Relaxed structures from a DFT study of these cases:
- a Si vacancy with added 2 H near the interface of SiO2 on the polar faces of 4H-SiC
- a Si vacancy near the interface of SiO2 on the polar faces of 4H-SiC

They can include metastable forms and reference structures, such as a clean host or a free molecule. Learned potentials proposed many of the starting structures, and made any amorphous part.

A periodic cell (C91H10O63Si119, charge -2), relaxed in r2SCAN:
283
Lattice="11.0972 0 0 -0.4268 11.089 0 -0.8096 0.6209 25.9901" pbc="T T T"
C 4.06 4.633 0.495
C 4.931 1.631 0.635
C 3.169 7.623 0.618
C 7.959 1.039 0.724
C 1.884 2.38 0.746
C 0.971 5.298 0.718
C 6.157 6.86 0.689
C 8.274 9.024 0.689
C 2.316 10.557 0.747
C 10.849 0.108 0.751
C 10.012 3.049 0.772
C 7.032 3.887 0.765
C 9.182 6.064 0.804
C 0.182 8.286 0.79
C 5.302 9.813 0.77
Si 3.624 2.895 1.229
Si 2.753 5.85 1.169
Si 6.596 2.172 1.342
Si 5.738 5.126 1.29
Si 7.853 7.318 1.347
Si 4.877 8.083 1.329
Si 1.893 8.815 1.339
Si 7.031 10.318 1.266
Si 1.458 0.659 1.373
Si 0.605 3.576 1.378
Si 8.736 4.315 1.385
Si -0.226 6.582 1.429
Si 9.982 9.496 1.371
Si 4.033 11.039 1.356
Si 9.631 1.362 1.487
C 3.62 2.895 3.147
C 2.751 5.84 3.114
C 1.467 0.666 3.245
C 6.594 2.148 3.222
C 0.617 3.606 3.248
C 5.728 5.108 3.183
C 7.876 7.316 3.222
C 4.878 8.069 3.204
C 1.905 8.803 3.22
C 9.999 9.518 3.244
C 7.034 10.309 3.179
C 4.034 11.033 3.228
C 9.601 1.385 3.317
C 8.736 4.353 3.251
C -0.221 6.569 3.276
Si 5.309 3.382 3.838
Si 2.34 4.122 3.818
Si 4.449 6.339 3.824
Si 6.591 8.567 3.837
Si 6.17 0.426 3.858
Si 3.183 1.175 3.853
Si 0.209 1.893 3.918
Si 8.298 2.63 3.888
Si 10.446 4.842 3.891
Si 7.439 5.591 3.852
Si 1.497 7.069 3.851
Si 9.583 7.802 3.887
Si 3.607 9.303 3.865
Si 0.617 10.024 3.877
Si 8.726 10.748 3.895
C 6.17 0.414 5.741
C 3.182 1.171 5.745
C 5.313 3.374 5.729
C 2.343 4.12 5.717
C 7.444 5.593 5.734
C 4.457 6.34 5.717
C 1.496 7.072 5.736
C 6.592 8.562 5.725
C 3.61 9.3 5.749
C 0.2 1.896 5.784
C 8.297 2.63 5.761
C 10.445 4.849 5.761
C 9.589 7.806 5.759
C 0.619 10.03 5.759
C 8.725 10.753 5.767
Si 1.48 0.666 6.406
Si 9.579 1.393 6.39
Si 6.585 2.133 6.381
Si 3.611 2.89 6.388
Si 0.642 3.628 6.386
Si 8.73 4.361 6.378
Si 5.73 5.105 6.359
Si 2.765 5.839 6.386
Si -0.21 6.579 6.381
Si 7.87 7.326 6.365
Si 4.886 8.063 6.39
Si 1.908 8.8 6.395
Si 10.012 9.53 6.406
Si 7.017 10.274 6.398
Si 4.035 11.024 6.391
C 8.734 4.359 8.245
C 5.731 5.101 8.224
C -0.204 6.584 8.246
C 7.871 7.33 8.225
C 1.478 0.672 8.286
C 9.577 1.392 8.254
C 6.583 2.123 8.254
C 3.613 2.886 8.276
C 0.645 3.63 8.254
C 2.765 5.833 8.256
C 4.888 8.06 8.272
C 1.906 8.807 8.258
C 10.009 9.535 8.28
C 7.016 10.28 8.274
C 4.032 11.025 8.269
Si 6.994 3.855 8.844
Si 9.17 6.119 8.839
Si 7.875 0.911 8.925
Si 4.879 1.652 8.944
Si 1.91 2.402 8.929
Si 10.042 3.107 8.858
Si 4.035 4.616 8.921
Si 1.068 5.351 8.929
Si 6.17 6.821 8.885
Si 0.21 8.306 8.922
Si 8.291 9.044 8.915
Si 5.304 9.786 8.925
Si 2.334 10.518 8.921
Si -0.663 11.265 8.915
Si 3.169 7.561 8.967
C 10.048 3.091 10.713
C 6.996 3.828 10.689
C 9.173 6.121 10.683
C 6.252 6.735 10.745
C 3.053 7.533 10.748
C 7.885 0.915 10.83
C 1.905 2.409 10.829
C 4.042 4.618 10.82
C 1.047 5.32 10.827
C 0.17 8.315 10.801
C 8.28 9.045 10.806
C 5.321 9.897 10.794
C 2.324 10.528 10.803
C -0.671 11.277 10.8
C 4.873 1.671 10.864
Si 8.736 4.357 11.11
H 5.452 7.354 11.159
H 4.988 8.937 11.2
Si 1.475 0.67 11.414
Si 5.78 5.07 11.404
Si 2.782 5.903 11.443
Si -0.241 6.565 11.4
Si 7.885 7.297 11.42
Si 1.933 8.765 11.414
Si 10.001 9.541 11.405
Si 9.586 1.426 11.456
Si 6.608 2.154 11.45
Si 3.599 2.921 11.496
Si 0.602 3.623 11.46
Si 7.011 10.275 11.471
Si 4.011 11.018 11.488
C 8.741 4.346 12.834
C 1.478 0.681 13.274
C 5.817 5.088 13.293
C -0.277 6.539 13.305
C 7.903 7.28 13.324
C 1.888 8.799 13.305
C 10.014 9.566 13.271
C 9.59 1.46 13.433
C 6.623 2.177 13.379
C 0.571 3.629 13.418
C 2.791 5.869 13.359
C 7.026 10.285 13.363
C 4.017 10.992 13.409
C 3.583 2.928 13.459
C 4.935 8.079 13.704
Si 7.634 5.449 13.809
Si 8.357 2.883 13.881
Si 10.202 4.801 13.853
Si 1.44 7.078 13.896
Si 9.605 7.819 13.859
Si 0.628 10.036 13.883
Si 8.733 10.785 13.94
Si 6.165 0.427 13.964
Si 3.17 1.152 13.961
Si 0.23 1.88 13.997
Si 5.35 3.414 13.959
Si 2.26 4.218 14.031
Si 4.562 6.356 13.954
Si 6.622 8.524 14.039
Si 3.585 9.193 14.073
C 8.725 4.404 15.155
H 1.27 7.126 15.347
O 9.616 7.975 15.498
O 0.644 10.224 15.537
O 6.052 0.465 15.591
O 2.954 1.046 15.602
O 5.514 3.534 15.611
O 4.717 6.03 15.596
O 8.793 10.561 15.584
O 0.426 1.667 15.671
O 2.009 4.466 15.669
O 7.082 8.593 15.671
O 3.177 9.046 15.723
Si 8.571 9.043 16.147
Si 1.534 0.543 16.214
H 8.708 4.442 16.241
Si 5.164 4.812 16.535
Si 6.208 0.788 17.14
H 10.388 1.718 17.061
Si 2.417 5.11 17.099
O 2.466 6.724 17.141
Si 3.041 8.252 17.12
O 7.439 1.82 17.329
O 3.869 4.48 17.464
O 6.266 5.19 17.667
O 8.851 9 17.727
O 4.882 1.508 17.763
O 4.526 8.212 17.769
O 1.242 11.478 17.824
O 10.018 1.55 17.944
O 6.063 10.458 17.89
O 2.047 9.037 18.154
O 1.493 4.565 18.329
Si 8.612 2.171 18.377
O 8.737 3.789 18.544
Si 5.575 9.087 18.603
O 8.955 6.505 18.712
Si 8.409 8.023 18.924
Si 1.47 10.313 18.95
O 6.796 8.099 18.992
Si 4.539 2.223 19.175
O 2.968 2.573 19.335
Si 5.865 5.032 19.259
O 5.447 3.494 19.522
Si 8.691 5.102 19.489
Si 1.866 3.7 19.653
H 4.833 5.965 19.704
O 0.049 10.06 19.679
O 8.171 1.464 19.773
O 4.865 9.536 19.982
O 7.215 5.25 20.137
O 0.501 3.013 20.207
O 2.503 10.657 20.182
O 4.97 1.144 20.296
O 9.029 8.607 20.294
O 9.781 4.9 20.666
Si 4.061 10.744 20.663
Si 10.075 9.712 20.829
O 2.417 4.655 20.881
Si 8.659 1.185 21.278
Si -0.538 3.626 21.299
O 9.241 11.004 21.34
O 9.5 2.5 21.739
O 1.047 6.712 21.754
O -0.244 9.039 22.087
O 7.336 0.948 22.205
Si 1.642 5.258 22.173
O 4.521 10.651 22.222
O 0.395 4.237 22.504
Si 0.187 7.648 22.757
Si 5.614 11.521 23.057
O 9.959 6.802 23.199
O 2.527 5.517 23.506
O 5.208 1.566 23.823
O 1.137 7.921 24.046
O 8.833 4.459 24.089
O 4.102 3.7 24.213
O 9.767 2.031 24.311
O 5.077 5.99 24.3
O 3.932 8.179 24.261
O 6.671 8.249 24.268
O 2.385 10.116 24.325
O 8.707 10.375 24.324
O 6.162 10.657 24.296
O -0.002 11.236 24.323
O 2.615 1.583 24.358
Si 9.588 5.877 24.466
Si 3.675 5.177 24.604
Si 4.069 2.204 24.746
Si 5.318 7.512 24.816
Si 2.439 8.561 24.765
Si 7.313 9.672 24.831
Si 1.496 11.318 24.899
Si 9.631 11.624 24.882
Si 8.798 3.121 25.039
O 7.443 2.142 25.312
O -0.094 5.667 25.275
O 8.541 6.759 25.343
H 0.992 3.013 25.641
H 6.255 4.496 25.661
H -0.647 8.86 25.685
H 4.461 10.445 25.668

A periodic cell (C91H10O63Si119, charge -2), relaxed in r2SCAN:
283
Lattice="11.0972 0 0 -0.4268 11.089 0 -0.8096 0.6209 25.9901" pbc="T T T"
C 4.06 4.633 0.495
C 4.931 1.631 0.636
C 3.169 7.623 0.618
C 7.96 1.039 0.725
C 1.884 2.38 0.746
C 0.971 5.298 0.718
C 6.157 6.86 0.689
C 8.274 9.024 0.69
C 2.316 10.557 0.747
C 10.849 0.108 0.751
C 10.013 3.049 0.772
C 7.032 3.887 0.765
C 9.181 6.064 0.804
C 0.182 8.286 0.789
C 5.302 9.813 0.77
Si 3.624 2.895 1.23
Si 2.753 5.85 1.168
Si 6.596 2.172 1.342
Si 5.738 5.127 1.291
Si 7.852 7.318 1.348
Si 4.877 8.083 1.329
Si 1.893 8.815 1.338
Si 7.032 10.318 1.267
Si 1.458 0.659 1.373
Si 0.604 3.576 1.378
Si 8.736 4.315 1.385
Si -0.227 6.582 1.428
Si 9.982 9.496 1.37
Si 4.033 11.039 1.356
Si 9.631 1.363 1.488
C 3.62 2.895 3.148
C 2.751 5.84 3.114
C 1.468 0.666 3.246
C 6.595 2.148 3.222
C 0.618 3.606 3.249
C 5.728 5.108 3.183
C 7.875 7.316 3.222
C 4.878 8.069 3.204
C 1.905 8.803 3.219
C 9.999 9.518 3.244
C 7.034 10.309 3.179
C 4.035 11.033 3.228
C 9.602 1.386 3.317
C 8.736 4.353 3.251
C -0.222 6.568 3.275
Si 5.31 3.382 3.84
Si 2.34 4.121 3.818
Si 4.449 6.339 3.824
Si 1.496 7.069 3.849
Si 6.591 8.567 3.837
Si 6.171 0.426 3.859
Si 3.184 1.175 3.853
Si 0.21 1.892 3.917
Si 8.298 2.63 3.89
Si 10.444 4.841 3.891
Si 7.438 5.592 3.855
Si 9.583 7.802 3.885
Si 3.607 9.303 3.864
Si 0.618 10.024 3.876
Si 8.727 10.748 3.895
C 6.171 0.415 5.742
C 3.184 1.17 5.746
C 5.313 3.375 5.728
C 2.343 4.12 5.719
C 7.443 5.594 5.735
C 4.455 6.341 5.717
C 1.494 7.07 5.734
C 6.59 8.563 5.726
C 3.609 9.301 5.748
C 0.202 1.894 5.784
C 8.298 2.63 5.762
C 10.443 4.847 5.761
C 9.588 7.806 5.756
C 0.621 10.029 5.76
C 8.727 10.754 5.766
Si 1.483 0.666 6.406
Si 9.58 1.393 6.39
Si 6.586 2.135 6.384
Si 3.615 2.89 6.389
Si 0.641 3.626 6.384
Si 8.726 4.362 6.382
Si 5.729 5.106 6.366
Si 2.764 5.838 6.38
Si -0.215 6.578 6.377
Si 7.868 7.328 6.37
Si 4.887 8.063 6.389
Si 1.907 8.797 6.389
Si 10.011 9.529 6.403
Si 7.019 10.275 6.397
Si 4.037 11.024 6.392
C 8.73 4.361 8.248
C 5.723 5.104 8.223
C -0.21 6.582 8.243
C 7.87 7.339 8.22
C 1.483 0.668 8.286
C 9.581 1.393 8.253
C 6.585 2.125 8.257
C 3.614 2.884 8.278
C 0.645 3.626 8.252
C 2.758 5.834 8.258
C 4.891 8.06 8.271
C 1.905 8.798 8.262
C 10.013 9.537 8.277
C 7.021 10.282 8.27
C 4.037 11.023 8.273
Si 9.158 6.124 8.848
Si 7.878 0.914 8.925
Si 4.885 1.65 8.946
Si 1.913 2.4 8.929
Si 10.038 3.111 8.859
Si 6.986 3.864 8.857
Si 4.042 4.613 8.922
Si 1.056 5.345 8.916
Si 6.182 6.815 8.945
Si 3.186 7.559 8.909
Si 0.201 8.302 8.909
Si 8.292 9.041 8.913
Si 5.317 9.784 8.925
Si 2.339 10.517 8.922
Si -0.66 11.265 8.914
C 10.054 3.098 10.713
C 6.986 3.822 10.7
C 9.191 6.126 10.688
C 6.267 6.733 10.724
C 7.9 0.923 10.828
C 1.912 2.407 10.829
C 4.045 4.611 10.82
C 1.052 5.327 10.817
C 3.081 7.528 10.773
C 0.191 8.301 10.794
C 8.295 9.044 10.8
C 5.347 9.891 10.794
C 2.333 10.521 10.807
C -0.661 11.275 10.799
C 4.88 1.654 10.867
Si 8.727 4.366 11.108
H 4.08 7.714 11.175
H 5.224 8.883 11.2
Si 1.48 0.672 11.416
Si 5.791 5.143 11.389
Si -0.248 6.557 11.402
Si 7.831 7.286 11.395
Si 1.897 8.796 11.438
Si 10.006 9.537 11.399
Si 9.595 1.431 11.454
Si 6.616 2.158 11.451
Si 3.613 2.912 11.497
Si 0.605 3.62 11.458
Si 2.76 5.83 11.457
Si 7.038 10.287 11.46
Si 4.029 10.999 11.499
C 8.744 4.345 12.833
C 1.482 0.68 13.275
C 5.821 5.091 13.294
C -0.274 6.537 13.305
C 7.901 7.279 13.316
C 1.889 8.799 13.313
C 10.02 9.563 13.266
C 9.595 1.459 13.431
C 6.627 2.175 13.382
C 0.575 3.63 13.415
C 2.792 5.865 13.356
C 7.03 10.284 13.355
C 4.021 10.989 13.416
C 3.589 2.926 13.46
C 4.924 8.082 13.709
Si 7.634 5.452 13.803
Si 8.36 2.884 13.881
Si 10.201 4.8 13.854
Si 1.437 7.073 13.898
Si 9.597 7.815 13.851
Si 0.623 10.039 13.89
Si 8.735 10.784 13.934
Si 6.173 0.426 13.964
Si 3.176 1.152 13.964
Si 0.233 1.881 13.996
Si 5.359 3.419 13.955
Si 2.265 4.21 14.035
Si 4.574 6.354 13.954
Si 6.623 8.52 14.024
Si 3.588 9.198 14.091
C 8.731 4.403 15.155
H 1.282 7.122 15.35
O 9.614 7.974 15.491
O 0.642 10.226 15.541
O 6.059 0.458 15.592
O 2.957 1.046 15.603
O 5.515 3.535 15.61
O 4.707 6.03 15.598
O 8.795 10.558 15.578
O 0.431 1.671 15.671
O 2.012 4.467 15.669
O 7.077 8.595 15.661
O 3.166 9.051 15.734
Si 8.567 9.04 16.14
Si 1.536 0.546 16.217
H 8.719 4.438 16.242
Si 5.164 4.812 16.534
Si 6.21 0.786 17.14
H 10.389 1.727 17.062
Si 2.419 5.109 17.102
O 2.462 6.723 17.146
Si 3.036 8.252 17.13
O 7.44 1.819 17.331
O 3.87 4.479 17.466
O 6.265 5.193 17.665
O 8.845 8.997 17.72
O 4.883 1.507 17.76
O 4.523 8.211 17.773
O 1.246 11.479 17.826
O 10.021 1.553 17.944
O 6.062 10.457 17.894
O 2.043 9.034 18.164
O 1.494 4.561 18.33
Si 8.613 2.171 18.378
O 8.737 3.789 18.544
Si 5.574 9.086 18.606
O 8.956 6.506 18.712
Si 8.408 8.023 18.921
O 6.795 8.097 18.993
Si 1.469 10.316 18.955
Si 4.543 2.222 19.174
O 2.971 2.572 19.338
Si 5.866 5.032 19.257
O 5.451 3.494 19.519
Si 8.692 5.103 19.488
Si 1.868 3.698 19.655
H 4.833 5.963 19.704
O 0.048 10.069 19.682
O 8.173 1.463 19.774
O 4.864 9.534 19.985
O 7.216 5.251 20.136
O 0.503 3.011 20.209
O 2.504 10.66 20.186
O 4.975 1.143 20.293
O 9.029 8.611 20.289
O 9.783 4.9 20.664
Si 4.062 10.745 20.665
Si 10.073 9.714 20.829
O 2.418 4.656 20.882
Si 8.659 1.187 21.28
Si -0.537 3.627 21.299
O 9.239 11.004 21.345
O 9.501 2.501 21.739
O 1.047 6.713 21.754
O -0.246 9.038 22.085
O 7.335 0.952 22.207
Si 1.642 5.258 22.174
O 4.521 10.653 22.223
O 0.395 4.238 22.504
Si 0.186 7.648 22.756
Si 5.614 11.523 23.059
O 9.959 6.802 23.199
O 2.527 5.519 23.506
O 5.208 1.567 23.825
O 1.137 7.922 24.046
O 8.833 4.459 24.089
O 4.101 3.701 24.213
O 9.768 2.032 24.311
O 5.077 5.99 24.3
O 3.932 8.18 24.26
O 6.671 8.25 24.268
O 2.385 10.116 24.326
O 8.707 10.375 24.325
O 6.163 10.658 24.297
O -0.002 11.236 24.323
O 2.615 1.583 24.358
Si 9.588 5.877 24.466
Si 3.675 5.178 24.605
Si 4.068 2.205 24.747
Si 5.318 7.512 24.816
Si 2.439 8.561 24.765
Si 7.313 9.672 24.831
Si 1.497 11.318 24.899
Si 9.632 11.625 24.882
Si 8.799 3.122 25.04
O 7.444 2.142 25.312
O -0.094 5.667 25.275
O 8.541 6.759 25.342
H 0.992 3.013 25.642
H 6.255 4.496 25.661
H -0.647 8.86 25.684
H 4.461 10.446 25.668

A periodic cell (C91H10O63Si119, charge -1, net moment 1 μB), relaxed in r2SCAN:
283
Lattice="11.0972 0 0 -0.4268 11.089 0 -0.8096 0.6209 25.9901" pbc="T T T"
C 4.059 4.632 0.494
C 4.929 1.631 0.636
C 3.169 7.622 0.617
C 10.848 0.108 0.75
C 7.958 1.037 0.724
C 1.883 2.379 0.745
C 0.97 5.297 0.716
C 6.156 6.859 0.688
C 8.273 9.023 0.69
C 2.315 10.556 0.745
C 10.011 3.048 0.771
C 7.031 3.885 0.765
C 9.18 6.062 0.803
C 0.181 8.285 0.788
C 5.301 9.812 0.769
Si 3.623 2.894 1.226
Si 2.751 5.849 1.163
Si 6.594 2.171 1.339
Si 5.737 5.125 1.287
Si 7.851 7.317 1.344
Si 4.876 8.082 1.325
Si 1.893 8.814 1.334
Si 7.03 10.317 1.263
Si 1.457 0.658 1.369
Si 0.603 3.575 1.374
Si 8.735 4.313 1.382
Si -0.228 6.581 1.424
Si 9.981 9.495 1.367
Si 4.032 11.038 1.353
Si 9.63 1.361 1.485
C 3.618 2.894 3.148
C 2.748 5.838 3.112
C 1.466 0.665 3.245
C 6.593 2.146 3.223
C 0.616 3.604 3.249
C 5.727 5.106 3.182
C 7.874 7.315 3.222
C 4.876 8.067 3.203
C 1.903 8.801 3.218
C 9.998 9.517 3.243
C 7.032 10.307 3.179
C 4.033 11.032 3.228
C 9.599 1.384 3.317
C 8.734 4.351 3.251
C -0.224 6.567 3.274
Si 3.183 1.174 3.849
Si 5.308 3.38 3.835
Si 2.338 4.119 3.813
Si 7.437 5.59 3.848
Si 4.447 6.337 3.816
Si 1.494 7.068 3.842
Si 6.589 8.567 3.831
Si 6.169 0.424 3.856
Si 0.207 1.891 3.913
Si 8.296 2.628 3.886
Si 10.443 4.84 3.885
Si 9.581 7.801 3.88
Si 3.605 9.302 3.859
Si 0.616 10.024 3.87
Si 8.724 10.747 3.891
C 6.169 0.411 5.744
C 3.182 1.168 5.746
C 5.311 3.372 5.73
C 2.34 4.117 5.718
C 7.441 5.592 5.734
C 4.451 6.338 5.713
C 1.491 7.069 5.732
C 6.587 8.561 5.724
C 3.606 9.298 5.747
C 0.198 1.893 5.784
C 8.295 2.628 5.763
C 10.44 4.846 5.761
C 9.586 7.806 5.756
C 0.618 10.029 5.758
C 8.723 10.752 5.766
Si 1.481 0.665 6.4
Si 9.576 1.391 6.388
Si 6.583 2.13 6.381
Si 3.612 2.886 6.383
Si 0.638 3.624 6.378
Si 8.724 4.359 6.374
Si 5.726 5.104 6.353
Si 2.76 5.835 6.37
Si -0.218 6.576 6.369
Si 7.866 7.327 6.356
Si 4.882 8.062 6.376
Si 1.903 8.797 6.379
Si 10.009 9.53 6.396
Si 7.015 10.272 6.397
Si 4.035 11.02 6.392
C 8.727 4.359 8.248
C 5.723 5.104 8.224
C -0.214 6.582 8.243
C 7.869 7.337 8.218
C 1.479 0.669 8.285
C 9.575 1.391 8.256
C 6.58 2.12 8.261
C 3.614 2.882 8.279
C 0.641 3.626 8.253
C 2.752 5.831 8.256
C 4.88 8.06 8.266
C 1.898 8.799 8.256
C 10.012 9.537 8.277
C 7.018 10.274 8.272
C 4.031 11.014 8.273
Si 6.986 3.856 8.843
Si 9.158 6.121 8.834
Si 7.871 0.905 8.929
Si 4.881 1.638 8.948
Si 1.911 2.4 8.923
Si 10.036 3.107 8.854
Si 4.034 4.609 8.911
Si 1.052 5.345 8.908
Si 6.17 6.83 8.88
Si 3.173 7.559 8.891
Si 0.198 8.305 8.901
Si 8.292 9.047 8.905
Si 2.337 10.519 8.913
Si -0.663 11.268 8.909
Si 5.315 9.783 8.968
C 10.053 3.104 10.714
C 6.984 3.838 10.695
C 9.177 6.128 10.684
C 6.308 6.707 10.707
C 7.9 0.926 10.839
C 1.908 2.413 10.829
C 4.036 4.613 10.82
C 1.052 5.339 10.819
C 3.093 7.538 10.764
C 0.19 8.305 10.794
C 8.304 9.055 10.799
C 5.349 9.891 10.781
C 2.33 10.526 10.802
C -0.661 11.282 10.8
C 4.87 1.658 10.876
Si 8.729 4.364 11.107
H 4.095 7.859 11.059
Si 1.482 0.676 11.41
Si 6.607 2.15 11.45
Si 5.764 5.099 11.401
Si -0.248 6.568 11.4
Si 7.879 7.323 11.405
Si 1.896 8.807 11.421
Si 10.011 9.551 11.397
Si 6.989 10.262 11.441
Si 9.592 1.434 11.453
Si 3.604 2.906 11.497
Si 0.604 3.625 11.455
Si 2.763 5.843 11.451
Si 4.052 10.96 11.472
H 5.014 8.212 12.57
C 8.739 4.35 12.834
C 1.482 0.684 13.272
C 5.815 5.091 13.291
C -0.276 6.541 13.307
C 7.903 7.288 13.32
C 1.892 8.803 13.308
C 10.022 9.568 13.27
C 9.592 1.463 13.437
C 6.623 2.178 13.39
C 0.57 3.634 13.416
C 2.792 5.867 13.363
C 7.029 10.281 13.359
C 4.021 10.984 13.418
C 3.585 2.928 13.465
C 4.936 8.08 13.663
Si 7.639 5.45 13.812
Si 8.358 2.885 13.885
Si 10.199 4.801 13.857
Si 1.432 7.079 13.903
Si 9.609 7.826 13.86
Si 0.623 10.051 13.889
Si 8.737 10.789 13.937
Si 6.172 0.428 13.972
Si 3.172 1.153 13.962
Si 0.231 1.882 13.998
Si 5.351 3.412 13.966
Si 2.255 4.202 14.042
Si 4.555 6.299 13.968
Si 6.691 8.547 14.058
Si 3.547 9.245 14.107
C 8.725 4.41 15.158
H 1.28 7.138 15.353
O 9.599 7.971 15.499
O 0.666 10.223 15.541
O 6.056 0.446 15.597
O 2.963 1.04 15.602
O 5.509 3.588 15.61
O 4.754 6.109 15.603
O 8.785 10.55 15.581
O 0.436 1.67 15.669
O 2.007 4.48 15.669
O 7.063 8.588 15.684
O 3.245 9.001 15.727
Si 1.539 0.551 16.224
H 8.708 4.449 16.244
Si 8.567 9.042 16.164
Si 5.174 4.862 16.547
Si 6.214 0.774 17.15
H 10.394 1.741 17.077
Si 2.403 5.115 17.111
O 2.45 6.732 17.139
Si 3.052 8.244 17.154
O 7.445 1.807 17.326
O 3.872 4.522 17.451
O 6.269 5.239 17.674
O 8.839 8.994 17.737
O 4.884 1.494 17.758
O 4.532 8.194 17.8
O 1.241 11.492 17.83
O 10.019 1.547 17.95
O 6.066 10.439 17.89
O 2.056 9.063 18.14
O 1.49 4.561 18.333
Si 8.61 2.167 18.384
O 8.729 3.788 18.533
Si 5.58 9.082 18.633
O 8.959 6.5 18.71
Si 8.413 8.014 18.943
O 6.8 8.092 19.015
Si 1.47 10.328 18.96
Si 4.551 2.222 19.169
O 2.983 2.586 19.319
Si 5.879 5.039 19.272
O 5.471 3.492 19.482
Si 8.703 5.095 19.49
Si 1.872 3.697 19.662
H 4.839 5.955 19.731
O 0.051 10.056 19.677
O 8.166 1.461 19.776
O 4.862 9.543 19.997
O 7.229 5.248 20.145
O 0.515 2.998 20.212
O 2.506 10.669 20.185
O 4.978 1.151 20.295
O 9.041 8.6 20.302
O 9.802 4.889 20.653
Si 4.062 10.756 20.677
Si 10.082 9.712 20.838
O 2.422 4.659 20.88
Si 8.659 1.183 21.282
Si -0.526 3.617 21.303
O 9.242 11.003 21.336
O 9.504 2.497 21.735
O 1.046 6.712 21.751
O -0.234 9.042 22.091
O 7.337 0.947 22.208
Si 1.645 5.26 22.175
O 4.516 10.664 22.231
O 0.403 4.233 22.504
Si 0.189 7.646 22.759
Si 5.617 11.527 23.068
O 9.959 6.801 23.196
O 2.53 5.524 23.504
O 5.215 1.574 23.83
O 1.138 7.915 24.048
O 8.833 4.458 24.086
O 4.093 3.7 24.21
O 9.766 2.03 24.308
O 5.079 5.988 24.3
O 3.933 8.178 24.259
O 6.672 8.248 24.266
O 2.384 10.112 24.323
O 8.707 10.374 24.322
O 6.162 10.656 24.301
O -0.003 11.235 24.321
O 2.617 1.579 24.355
Si 9.586 5.876 24.463
Si 3.676 5.178 24.603
Si 4.067 2.206 24.747
Si 5.319 7.511 24.814
Si 2.44 8.559 24.763
Si 7.314 9.669 24.83
Si 1.496 11.315 24.896
Si 9.631 11.624 24.88
Si 8.798 3.12 25.037
O 7.445 2.139 25.313
O -0.096 5.665 25.273
O 8.54 6.758 25.342
H 0.992 3.012 25.64
H 6.254 4.494 25.66
H -0.648 8.859 25.683
H 4.459 10.444 25.667
